Relaxed structures from a DFT study of interstitial O in amorphous InGaZnO4

They can include metastable forms and reference structures, such as a clean host or a free molecule. Learned potentials proposed many of the starting structures, and made any amorphous part.

A periodic cell (Ga24In24O97Zn24, charge -2), relaxed in HSE06:
169
Lattice="12.9229 0 0 0 12.9229 0 0 0 12.9229" pbc="T T T"
O 5.608 0.76 0.107
O 8.444 8.421 0.054
O 9.673 3.025 0.162
Ga 6.925 5.095 0.247
Ga 12.743 10.82 0.192
O 10.861 0.289 0.641
In 3.589 0.468 0.582
O 1.53 4.088 0.564
O 8.774 5.573 0.584
O 11.33 9.801 0.654
Ga 9.618 7.192 0.924
O 6.402 10.486 0.98
Ga 3.311 4.149 1.116
O 8.04 0.098 1.203
In 6.709 8.439 1.226
O 4.627 8.163 1.281
O 3.385 11.061 1.301
O 12.27 2.301 1.4
Ga 0.262 0.633 1.571
O 6.882 3.905 1.696
O 0.301 11.673 1.694
Zn 6.504 1.088 1.816
Ga 1.729 6.954 1.83
In 12.825 4.361 1.884
Ga 9.642 0.045 2.046
In 9.139 3.963 1.952
O 2.134 0.754 2.124
O 3.151 5.829 2.14
Ga 5.107 11.091 2.079
O 10.362 7.691 2.492
Zn 10.907 9.636 2.535
O 4.974 12.837 2.512
Zn 2.069 11.677 2.566
O 3.644 3.29 2.722
O 7.143 7.192 2.74
O 2.18 8.544 2.673
O 10.962 4.482 2.846
O 0.326 6.292 2.826
Ga 3.998 8.43 2.953
O 10.071 11.444 2.973
O 9.599 1.523 3.196
O 12.631 0.691 3.481
O 4.879 9.963 3.491
Ga 6.717 3.703 3.576
O 6.517 1.847 3.661
In 2.138 2.173 3.698
In 11.486 2.431 3.718
O 0.54 3.418 3.7
Zn 11.154 6.355 3.682
Zn 3.811 5.008 3.772
O 8.454 4.235 3.897
O 12.247 9.868 4.015
Ga 6.294 6.692 4.239
Zn 1.206 9.321 4.178
Zn 5.029 0.646 4.326
O 5.658 4.951 4.325
O 1.672 11.256 4.349
O 4.538 7.404 4.359
Zn 9.121 11.322 4.622
In 12.5 11.944 4.606
Zn 8.251 1.403 4.669
O 7.913 9.84 4.659
Zn 0.898 6.167 4.78
O 3.251 1.078 4.956
Zn 5.992 10.212 5.048
O 2.682 5.422 5.337
O 10.294 7.815 5.327
O 12.116 5.625 5.472
O 1.504 7.943 5.537
O 10.96 2.874 5.629
Ga 8.549 8.389 5.572
O 5.085 12.046 5.603
Zn 9.293 3.952 5.685
Zn 11.341 9.412 5.652
O 7.143 7.22 5.761
O 8.18 12.639 5.769
Zn 3.353 7.288 5.858
O 10.793 11.489 5.871
O 7.843 2.7 6.017
In 2.762 12.224 5.963
Zn 12.492 3.81 6.281
O 1.478 3.051 6.49
O 0.552 12.744 6.469
Zn 10.813 6.4 6.696
Ga 2.716 4.354 6.83
O 5.878 9.753 6.919
O 2.487 10.413 6.915
Zn 6.503 12.17 6.877
O 9.45 5.157 7.225
Zn 1.233 8.991 7.171
O 4.394 3.768 7.31
O 12.331 9.607 7.312
O 8.656 8.782 7.404
In 9.44 12.416 7.457
Zn 4.112 9.798 7.612
Ga 7.825 2.228 7.738
O 3.956 7.71 7.65
O 2.978 0.548 7.769
In 6.642 8.053 7.786
O 6.335 1.075 7.901
In 1.006 1.529 7.862
In 12.473 11.594 7.938
O 9.429 1.428 8.196
O 2.057 5.442 8.208
In 4.45 1.946 8.26
O 12.54 3.303 8.322
O 11.284 7.231 8.341
Zn 5.722 4.603 8.574
O 6.798 6.18 8.616
In 10.366 9.1 8.553
O 7.614 11.852 8.582
O 10.506 11.197 8.712
O 12.243 0.596 8.848
Ga 8.481 5.224 8.765
O 7.474 3.632 8.858
Ga 2.847 6.983 8.905
O 1.37 8.145 9.104
Zn 0.643 4.564 9.277
O 4.195 10.79 9.265
In 11.029 2.235 9.376
O 1.061 11.509 9.528
Ga 12.577 7.473 9.563
Ga 6.506 0.027 9.698
In 3.039 12.459 9.733
O 6.355 8.724 9.89
O 4.773 0.765 9.978
O 1.798 1.397 9.995
O 4.648 3.541 9.969
Zn 8.141 10.685 10.079
O 10.006 3.824 10.223
O 9.073 9.006 10.227
O 8.912 6.101 10.341
O 11.928 9.024 10.324
O 3.707 6.491 10.439
Zn 0.777 9.836 10.411
O 12.694 5.915 10.49
Ga 5.24 10.039 10.532
In 0.186 0.198 10.778
O 7.248 1.276 10.783
O 1.813 4.375 10.908
Ga 3.646 4.702 10.925
In 7.663 7.552 11.034
O 6.431 11.42 10.952
O 10.125 1.152 11.122
O 12.382 2.31 11.326
In 8.561 2.733 11.281
In 10.62 5.421 11.458
In 5.455 2.224 11.562
O 11.916 11.636 11.611
O 4.081 9.226 11.733
O 9.036 11.179 11.847
O 3.257 12.11 11.794
In 1.525 2.503 11.925
O 6.871 3.806 11.869
In 10.327 9.278 11.873
Ga 10.265 12.461 11.949
Ga 0.795 5.507 12.151
O 1.242 9.964 12.286
O 10.725 7.267 12.364
O 6.313 6.767 12.514
In 4.059 7.182 12.48
Ga 2.982 10.467 12.53
O 1.01 0.615 12.706
O 3.524 2.469 12.664
O 4.226 5.033 12.655
Ga 11.205 2.075 12.777
Zn 7.205 11.905 12.767
O 12.117 4.934 12.866
O 1.781 6.913 12.879
